Relaxed surfaces of Hf3Ti6AgS18 (P-3m1)

Miller indices refer to the conventional cell with roughly a = 10.5 Å, c = 6.3 Å. A slab's termination, or an adsorbate's site, needn't be the most stable one. Unless it was free, the lattice is the bulk crystal's, which may come from another functional.

A (0001) slab (4 Ag, 12 Hf, 72 S and 24 Ti atoms), relaxed in r2SCAN:
112
Lattice="10.5061 0 0 0 18.1971 0 0 0 27.5376" pbc="T T F"
Ag 0 0 7.733
S 1.829 1.054 9.231
S 8.677 1.054 9.231
S 3.452 4.06 9.244
S 7.054 4.06 9.244
S 5.253 6.977 9.189
S 1.815 7.108 9.224
S 8.692 7.108 9.224
S 0 10.057 9.215
S 3.423 10.149 9.181
S 7.083 10.149 9.181
S 5.253 13.064 9.216
S 1.797 13.174 9.227
S 8.709 13.174 9.227
S 0 16.086 9.226
S 3.436 16.21 9.242
S 7.07 16.21 9.242
S 5.253 0.946 9.252
S 0 3.965 9.253
Hf 5.253 9.094 10.517
Hf 0 6.085 10.627
Ti 3.511 6.05 10.635
Ti 6.995 6.05 10.635
Ti 1.729 9.111 10.626
Ti 8.777 9.111 10.626
Ti 3.481 12.118 10.619
Ti 7.025 12.118 10.619
Hf 5.253 15.137 10.621
Hf 5.253 3.03 10.694
Ti 1.772 3.092 10.685
Ti 8.734 3.092 10.685
Hf 0 12.128 10.668
Ti 1.786 15.113 10.671
Ti 8.72 15.113 10.671
Hf 0 18.195 10.693
Ti 3.548 18.185 10.675
Ti 6.959 18.185 10.675
S 3.451 8.061 12.03
S 7.055 8.061 12.03
S 5.253 11.173 12.026
S 3.434 1.978 12.082
S 7.072 1.978 12.082
S 0 2.097 12.092
S 1.807 5.039 12.073
S 8.699 5.039 12.073
S 5.253 5.132 12.076
S 0 8.162 12.055
S 1.816 11.08 12.062
S 8.69 11.08 12.062
S 3.455 14.103 12.064
S 7.051 14.103 12.064
S 0 14.222 12.069
S 1.817 17.139 12.089
S 8.689 17.139 12.089
S 5.253 17.224 12.08
Ag 5.253 9.097 13.728
Ag 0 0.002 13.81
S 5.253 7.002 15.446
S 3.436 10.156 15.448
S 7.07 10.156 15.448
S 5.253 0.936 15.483
S 1.802 1.038 15.508
S 8.704 1.038 15.508
S 0 3.966 15.461
S 3.446 4.059 15.464
S 7.06 4.059 15.464
S 1.819 7.12 15.456
S 8.687 7.12 15.456
S 0 10.071 15.458
S 5.253 13.074 15.468
S 1.798 13.193 15.473
S 8.708 13.193 15.473
S 0 16.123 15.511
S 3.437 16.215 15.476
S 7.069 16.215 15.476
Hf 0 6.069 16.843
Hf 5.253 9.101 16.844
Ti 1.742 3.048 16.903
Hf 5.253 3.013 16.911
Ti 8.764 3.048 16.903
Ti 3.481 6.006 16.852
Ti 7.025 6.006 16.852
Ti 1.705 9.111 16.862
Ti 8.801 9.111 16.862
Hf 0 12.158 16.917
Ti 3.467 12.183 16.867
Ti 7.039 12.183 16.867
Ti 1.772 15.178 16.919
Hf 5.253 15.167 16.869
Ti 8.734 15.178 16.919
Ti 3.524 18.185 16.912
Ti 6.982 18.185 16.912
Hf 0 0.004 17.021
S 3.439 1.991 18.313
S 7.068 1.991 18.313
S 0 2.122 18.348
S 1.801 5.038 18.294
S 8.705 5.038 18.294
S 5.253 5.134 18.285
S 3.424 8.045 18.307
S 7.083 8.045 18.307
S 0 8.152 18.285
S 1.817 11.085 18.296
S 8.689 11.085 18.296
S 5.253 11.21 18.312
S 3.456 14.121 18.311
S 7.05 14.121 18.311
S 0 14.231 18.322
S 5.253 17.239 18.322
S 1.83 17.146 18.356
S 8.676 17.146 18.356
Ag 5.253 9.098 19.805

A (0001) slab (2 Ag, 6 Hf, 36 S and 12 Ti atoms), relaxed in r2SCAN with the first 28 atoms held:
56
Lattice="10.5061 0 0 -5.2531 9.0986 0 0 0 25.8294" pbc="T T F"
S 3.438 1.985 10.346
S 7.068 1.985 10.346
S -1.802 5.025 10.345
S 1.802 5.025 10.345
S 5.253 5.128 10.346
S 0 8.146 10.345
S 0 2.1 10.352
S -3.435 8.049 10.352
S 3.435 8.049 10.352
Ag 0 0 12.061
S 1.818 1.05 13.769
S 5.253 0.952 13.776
S 8.688 1.05 13.769
S 0 3.97 13.775
S 3.451 4.073 13.776
S 7.055 4.073 13.776
S 5.253 6.999 13.769
S -1.815 7.113 13.775
S 1.815 7.113 13.775
Hf 0 0 15.195
Ti 3.537 0 15.195
Ti 6.969 0 15.195
Hf 5.253 3.033 15.222
Ti -1.769 3.063 15.195
Ti 1.769 3.063 15.195
Ti -3.484 6.035 15.195
Ti 3.484 6.035 15.195
Hf 0 6.066 15.168
S 1.818 1.05 7.507
S 5.253 0.951 7.517
S 8.688 1.05 7.507
S 0 3.966 7.519
S 3.45 4.074 7.517
S 7.056 4.074 7.517
S 5.253 6.999 7.507
S -1.818 7.115 7.519
S 1.818 7.115 7.519
Hf 0 0 8.857
Ti 3.521 0.008 8.928
Ti 6.985 0.008 8.928
Ti 1.767 3.045 8.928
Hf 5.253 3.033 8.949
Ti 8.739 3.045 8.928
Ti 3.5 6.046 8.928
Ti 7.007 6.046 8.928
Hf 0 6.066 8.911
S 3.437 1.985 16.621
S 7.069 1.985 16.621
S -1.8 5.026 16.617
S 1.8 5.026 16.617
S 5.253 5.129 16.621
S 0 8.144 16.617
S 0 2.113 16.656
S -3.423 8.042 16.656
S 3.423 8.042 16.656
Ag 0 0 18.145
